Relaxed structures: Fddd SrN6(011) on Pm-3m BaSnO3(110)

1 cell of SrN6(011) on 2 of BaSnO3(110), with [100] along [1-10]; the film is strained by +0.6% and −4.5% in the plane and +4.3% along its normal. The learned potential PET-MAD placed the film on the substrate, for up to three pairs of terminations. DFT then relaxed up to 6 Å on each side of the interface, with the rest of the substrate held and the rest of the film rigid, and the same atoms of each slab alone.

The interface (14 Ba, 60 N, 42 O, 14 Sn and 10 Sr atoms), relaxed in r2SCAN+rVV10:
140
Lattice="0 5.8312 0 -8.2465 0 0 0 0 56" pbc="T T F"
O -6.184 4.471 7.614
O -2.061 4.471 7.614
Ba -8.245 5.684 8.622
Ba -4.122 5.684 8.622
O -8.245 2.621 8.766
O -4.122 2.621 8.766
Sn -6.183 2.974 8.863
Sn -2.06 2.974 8.863
O -6.185 1.304 10.061
O -2.061 1.304 10.061
O -6.188 4.23 10.434
O -2.065 4.23 10.434
O -4.124 0.017 11.693
O -0.001 0.017 11.693
Ba -4.126 2.889 11.744
Ba -0.003 2.889 11.744
Sn -6.185 5.826 11.697
Sn -2.062 5.826 11.697
O -6.185 1.458 13.166
O -2.062 1.458 13.166
O -6.185 4.373 13.166
O -2.062 4.373 13.166
Ba -4.123 0 14.624
Ba 0 0 14.624
Sn -6.185 2.916 14.624
O -4.123 2.916 14.624
Sn -2.062 2.916 14.624
O 0 2.916 14.624
O -6.185 1.458 16.082
O -2.062 1.458 16.082
O -6.185 4.373 16.082
O -2.062 4.373 16.082
Sn -6.185 0 17.539
O -4.123 0 17.539
Sn -2.062 0 17.539
O 0 0 17.539
Ba -4.123 2.916 17.539
Ba 0 2.916 17.539
O -6.185 1.458 18.997
O -2.062 1.458 18.997
O -6.185 4.373 18.997
O -2.062 4.373 18.997
Ba -4.123 0 20.455
Ba 0 0 20.455
Sn -6.185 2.916 20.455
O -4.123 2.916 20.455
Sn -2.062 2.916 20.455
O 0 2.916 20.455
O -6.185 1.458 21.913
O -2.062 1.458 21.913
O -6.185 4.373 21.913
O -2.062 4.373 21.913
Sn -6.188 0 23.368
O -4.125 0.032 23.368
Sn -2.06 0.001 23.375
Ba -4.121 2.898 23.352
Ba -0.007 2.904 23.369
O -0.001 5.83 23.387
O -6.14 4.306 24.715
O -2.104 4.295 24.712
O -6.203 1.359 24.948
O -2.06 1.355 24.958
O -4.128 2.712 26.239
O -0.007 2.814 26.184
Sn -6.189 2.952 26.238
Sn -2.075 2.963 26.261
Ba -4.12 5.732 26.266
Ba -8.239 5.756 26.372
O -2.11 4.484 27.534
O -6.223 4.409 27.555
N -6.279 1.536 28.195
N -1.815 1.527 28.181
N -5.479 0.896 28.785
N -1.215 2.217 28.939
N -4.731 0.227 29.369
N -0.655 2.913 29.672
Sr -6.37 3.762 29.841
Sr -2.255 5.13 29.818
N -8.002 5.801 30.287
N -3.899 3.134 30.354
N -7.415 0.77 30.913
N -3.369 2.268 30.938
N -2.819 1.392 31.481
N -6.802 1.576 31.495
N -5.995 4.348 32.433
N -1.77 4.558 32.385
N -1.2 3.697 32.934
N -5.401 5.164 33.024
N -0.657 2.833 33.508
N -4.836 0.15 33.644
Sr -2.314 0.776 34.009
Sr -6.414 2.244 34.059
N -3.735 2.959 34.275
N -8.065 0.083 34.488
N -3.376 3.686 35.127
N -7.48 5.12 35.125
N -6.85 4.327 35.723
N -3.042 4.454 35.935
N -1.599 1.485 36.425
N -6.014 1.611 36.621
N -5.39 0.817 37.221
N -1.237 2.246 37.229
N -4.804 0.01 37.85
N -0.895 2.98 38.076
Sr -6.453 3.692 38.285
Sr -2.306 5.16 38.335
N -7.873 0.043 38.551
N -3.957 2.998 38.764
N -7.515 0.771 39.403
N -3.372 2.205 39.4
N -2.742 1.412 39.999
N -7.181 1.539 40.211
N -5.738 4.4 40.701
N -1.907 4.526 40.897
N -1.283 3.732 41.496
N -5.376 5.161 41.505
N -0.696 2.925 42.126
N -5.034 0.064 42.352
Sr -2.345 0.776 42.56
Sr -6.445 2.244 42.611
N -3.766 2.959 42.826
N -8.096 0.083 43.04
N -3.265 3.73 43.549
N -7.544 5.099 43.667
N -2.725 4.524 44.214
N -6.961 4.273 44.254
N -1.951 1.383 45.142
N -5.915 1.664 45.124
N -5.382 0.779 45.676
N -1.347 2.203 45.719
N -0.768 3.021 46.319
N -4.876 5.733 46.251
Sr -6.45 3.671 46.78
Sr -2.327 5.124 46.767
N -8.055 5.627 47.523
N -3.929 3.189 47.571
N -7.505 0.754 47.95
N -3.414 2.204 47.979
N -2.886 1.247 48.368
N -6.94 1.682 48.357

The strained slab of Fddd SrN6(011) alone (60 N and 10 Sr atoms), relaxed in r2SCAN+rVV10:
70
Lattice="0 5.8312 0 -8.2465 0 0 0 0 33.6" pbc="T T F"
N -1.792 1.324 6.751
N -5.864 1.77 6.762
N -5.341 0.816 7.163
N -1.241 2.256 7.167
N -0.699 3.22 7.596
N -4.826 5.661 7.578
Sr -2.314 5.174 8.33
Sr -6.444 3.724 8.352
N -8.011 5.82 8.8
N -3.905 3.123 8.881
N -7.442 0.816 9.4
N -3.35 2.253 9.43
N -2.775 1.381 9.962
N -6.849 1.644 9.982
N -6.036 4.352 10.915
N -1.786 4.552 10.859
N -1.226 3.702 11.434
N -5.436 5.17 11.496
N -0.691 2.853 12.038
N -4.861 0.155 12.109
Sr -2.341 0.779 12.5
Sr -6.441 2.247 12.55
N -3.762 2.962 12.766
N -8.092 0.086 12.979
N -3.404 3.689 13.618
N -7.507 5.123 13.616
N -6.877 4.33 14.214
N -3.069 4.457 14.426
N -1.627 1.487 14.916
N -6.042 1.613 15.112
N -5.418 0.82 15.712
N -1.264 2.248 15.72
N -4.831 0.012 16.341
N -0.922 2.982 16.567
Sr -6.48 3.694 16.776
Sr -2.333 5.163 16.826
N -7.901 0.046 17.042
N -3.985 3.001 17.255
N -7.542 0.773 17.894
N -3.399 2.208 17.892
N -2.77 1.415 18.49
N -7.208 1.541 18.702
N -5.765 4.403 19.192
N -1.934 4.529 19.388
N -1.31 3.735 19.988
N -5.403 5.164 19.996
N -0.724 2.928 20.617
N -5.061 0.067 20.843
Sr -2.373 0.779 21.052
Sr -6.472 2.247 21.102
N -3.793 2.962 21.317
N -8.124 0.086 21.531
N -3.292 3.732 22.04
N -7.571 5.102 22.158
N -6.988 4.276 22.745
N -2.752 4.526 22.705
N -1.978 1.385 23.633
N -5.943 1.667 23.615
N -5.41 0.782 24.167
N -1.374 2.206 24.21
N -4.903 5.736 24.742
N -0.796 3.023 24.81
Sr -6.478 3.673 25.271
Sr -2.354 5.127 25.258
N -8.082 5.629 26.014
N -3.956 3.192 26.062
N -7.532 0.756 26.441
N -3.442 2.206 26.47
N -6.968 1.684 26.848
N -2.914 1.25 26.859
